Relaxed surfaces of InCuSb2K2 (Ibam)

Miller indices refer to the conventional cell with roughly a = 6.6 Å, b = 16.2 Å, c = 6.5 Å. A slab's termination, or an adsorbate's site, needn't be the most stable one. Unless it was free, the lattice is the bulk crystal's, which may come from another functional.

A (010) slab (4 Cu, 4 In, 8 K and 8 Sb atoms), relaxed in r2SCAN+rVV10:
24
Lattice="6.4742 0 0 0 6.6678 0 0 0 29.2981" pbc="T T F"
K 4.901 0 7.773
K 1.573 3.334 7.773
Sb 1.754 0 8.952
Sb 4.72 3.334 8.952
In 0 1.667 10.58
Cu 3.237 1.667 10.572
In 0 5.001 10.58
Cu 3.237 5.001 10.572
Sb 4.712 0 12.194
Sb 1.762 3.334 12.194
K 1.569 0 13.373
K 4.905 3.334 13.373
K 4.806 0 15.925
K 1.668 3.334 15.925
Sb 1.475 0 17.104
Sb 4.999 3.334 17.104
Cu 0 1.667 18.726
In 3.237 1.667 18.718
Cu 0 5.001 18.726
In 3.237 5.001 18.718
Sb 4.991 0 20.346
Sb 1.483 3.334 20.346
K 1.664 0 21.525
K 4.81 3.334 21.525

A (051) slab (8 Cu, 8 In, 16 K and 16 Sb atoms), relaxed in r2SCAN+rVV10 with the first 22 atoms held:
48
Lattice="6.4742 0 0 -3.2371 18.5513 0 0 0 29.3676" pbc="T T F"
K 1.661 18.477 12.169
In 0 5.648 12.489
Cu 3.237 5.648 12.489
K -1.577 11.369 12.809
Sb 1.752 0.443 13.227
Sb 4.722 7.857 13.214
K -1.661 15.482 13.632
In 0 2.652 13.952
Cu 3.237 2.652 13.952
K 1.577 8.374 14.272
Sb 1.752 4.861 14.677
Sb 1.485 15.998 14.691
K 1.661 12.486 15.095
Cu 0 18.207 15.415
In 3.237 18.207 15.415
K 4.898 5.378 15.735
Sb 4.722 1.865 16.14
Sb -1.485 13.003 16.154
K 4.814 9.49 16.558
Cu 0 15.212 16.878
In 3.237 15.212 16.878
K 1.577 2.382 17.198
K 1.631 8.982 7.763
Sb 4.812 9.266 8.694
K 4.961 5.791 9.16
In -0.203 11.646 9.378
Cu 3.559 11.091 10.041
Sb -2.01 13.559 10.143
Sb 1.818 6.437 10.285
K 1.598 2.893 10.689
In -0.04 8.58 10.984
Cu 3.249 8.658 10.997
K 1.343 14.308 11.05
Sb 1.638 10.816 11.669
Sb 4.746 3.448 11.752
Sb -1.509 17.412 17.616
Sb 1.599 10.044 17.699
K 1.894 6.552 18.318
Cu -0.012 12.201 18.371
In 3.277 12.28 18.384
K 1.64 17.966 18.679
Sb 1.419 14.422 19.083
Sb -1.227 7.3 19.224
Cu -0.322 9.768 19.326
In 3.44 9.214 19.99
K -1.724 15.068 20.208
Sb -1.575 11.593 20.673
K 1.606 11.877 21.605
